Relaxed structures: P-3m1 SrMg2Bi2(0001) on R-3m Bi2Se3(0001)

3 cells of SrMg2Bi2(0001) on 4 of Bi2Se3(0001), with [01-10] along [1-210]; the film is strained by −0.1% and −0.1% in the plane and +0.1% along its normal. The learned potential PET-MAD placed the film on the substrate, for up to three pairs of terminations. DFT then relaxed up to 6 Å on each side of the interface, with the rest of the substrate held and the rest of the film rigid, and the same atoms of each slab alone.

The interface (42 Bi, 18 Mg, 36 Se and 9 Sr atoms), relaxed in r2SCAN+rVV10:
105
Lattice="8.2951 0 0 -4.1476 7.1838 0 0 0 64" pbc="T T F"
Se 0.008 0.007 6.747
Se 4.156 0.007 6.747
Se -2.066 3.599 6.747
Se 2.082 3.599 6.747
Bi 2.08 1.204 8.286
Bi 6.228 1.204 8.286
Bi 0.006 4.795 8.286
Bi 4.154 4.795 8.286
Se 0.005 2.398 10.223
Se 4.153 2.398 10.223
Se -2.069 5.99 10.223
Se 2.079 5.99 10.223
Bi 0 0 12.142
Bi 4.148 0 12.142
Bi -2.074 3.592 12.142
Bi 2.074 3.592 12.142
Se 2.074 1.197 13.701
Se 6.221 1.197 13.701
Se 0 4.789 13.701
Se 4.148 4.789 13.701
Se 0 2.395 16.447
Se 4.148 2.395 16.447
Se -2.074 5.986 16.447
Se 2.074 5.986 16.447
Bi 0 0 18.006
Bi 4.148 0 18.006
Bi -2.074 3.592 18.006
Bi 2.074 3.592 18.006
Se 2.074 1.197 19.942
Se 6.221 1.197 19.942
Se 0 4.789 19.942
Se 4.148 4.789 19.942
Bi 0 2.395 21.877
Bi 4.148 2.395 21.877
Bi -2.074 5.986 21.877
Bi 2.074 5.986 21.877
Se 0 0 23.436
Se 4.148 0 23.436
Se -2.074 3.592 23.436
Se 2.074 3.592 23.436
Se 2.074 1.197 26.182
Se 6.221 1.197 26.182
Se 0 4.789 26.182
Se 4.148 4.789 26.182
Bi 0 2.395 27.741
Bi 4.148 2.395 27.741
Bi -2.074 5.986 27.741
Bi 2.074 5.986 27.741
Se 8.29 0 29.68
Se -2.05 3.556 29.703
Se 2.091 3.639 29.706
Se -0.053 7.177 29.706
Bi 2.117 1.163 31.575
Bi 6.215 1.258 31.58
Bi -0.016 4.789 31.646
Bi 4.083 4.775 31.585
Se -0.086 2.395 33.217
Se 4.134 2.398 33.178
Se 2.095 5.93 33.214
Se -2.05 6.058 33.226
Mg 2.751 0.007 35.727
Mg -1.362 2.432 35.724
Mg 2.724 4.844 35.729
Bi 5.508 0.07 36.58
Bi 1.408 2.422 36.576
Bi 5.493 4.793 36.562
Sr -0.01 0.036 38.6
Sr 4.136 2.431 38.638
Sr -0.011 4.827 38.59
Bi 2.755 0.039 40.641
Bi -1.393 2.433 40.641
Bi 2.755 4.828 40.641
Mg 5.52 0.038 41.602
Mg 1.373 2.433 41.602
Mg -2.775 4.828 41.602
Mg 2.755 0.039 43.595
Mg -1.393 2.433 43.595
Mg 2.755 4.828 43.595
Bi 5.52 0.038 44.556
Bi 1.373 2.433 44.556
Bi -2.775 4.828 44.556
Sr -0.01 0.038 46.572
Sr 4.138 2.433 46.572
Sr -0.01 4.828 46.572
Bi 2.755 0.039 48.589
Bi -1.393 2.433 48.589
Bi 2.755 4.828 48.589
Mg 5.52 0.038 49.55
Mg 1.373 2.433 49.55
Mg -2.775 4.828 49.55
Mg 2.755 0.039 51.543
Mg -1.393 2.433 51.543
Mg 2.755 4.828 51.543
Bi 5.52 0.038 52.505
Bi 1.373 2.433 52.505
Bi -2.775 4.828 52.505
Sr -0.007 0.04 54.537
Sr 4.14 2.435 54.537
Sr -0.007 4.83 54.537
Bi 2.752 0.039 56.667
Bi -1.395 2.434 56.667
Bi 2.752 4.829 56.667
Mg 5.515 0.041 57.243
Mg 1.368 2.435 57.243
Mg -2.78 4.83 57.243

The strained slab of P-3m1 SrMg2Bi2(0001) alone (18 Bi, 18 Mg and 9 Sr atoms), relaxed in r2SCAN+rVV10:
45
Lattice="8.2951 0 0 -4.1476 7.1838 0 0 0 34.56" pbc="T T F"
Mg 2.741 0.039 6.586
Mg 6.888 2.433 6.586
Mg 2.741 4.828 6.586
Bi 5.508 0.042 7.188
Bi 1.36 2.437 7.187
Bi -2.787 4.831 7.187
Sr -0.022 0.04 9.334
Sr 4.126 2.435 9.333
Sr -0.022 4.83 9.332
Bi 2.743 0.043 11.347
Bi -1.405 2.437 11.347
Bi 2.743 4.832 11.347
Mg 5.508 0.043 12.309
Mg 1.36 2.437 12.309
Mg -2.787 4.832 12.309
Mg 2.743 0.043 14.301
Mg -1.405 2.437 14.301
Mg 2.743 4.832 14.301
Bi 5.508 0.043 15.263
Bi 1.36 2.437 15.263
Bi -2.787 4.832 15.263
Sr -0.022 0.043 17.279
Sr 4.125 2.437 17.279
Sr -0.022 4.832 17.279
Bi 2.743 0.043 19.295
Bi -1.405 2.437 19.295
Bi 2.743 4.832 19.295
Mg 5.508 0.043 20.256
Mg 1.36 2.437 20.256
Mg -2.787 4.832 20.256
Mg 2.743 0.043 22.249
Mg -1.405 2.437 22.249
Mg 2.743 4.832 22.249
Bi 5.508 0.043 23.211
Bi 1.36 2.437 23.211
Bi -2.787 4.832 23.211
Sr -0.02 0.044 25.243
Sr 4.128 2.439 25.243
Sr -0.02 4.834 25.243
Bi 2.74 0.043 27.373
Bi -1.407 2.438 27.373
Bi 2.74 4.833 27.373
Mg 5.503 0.045 27.949
Mg 1.355 2.439 27.949
Mg 5.503 4.834 27.949
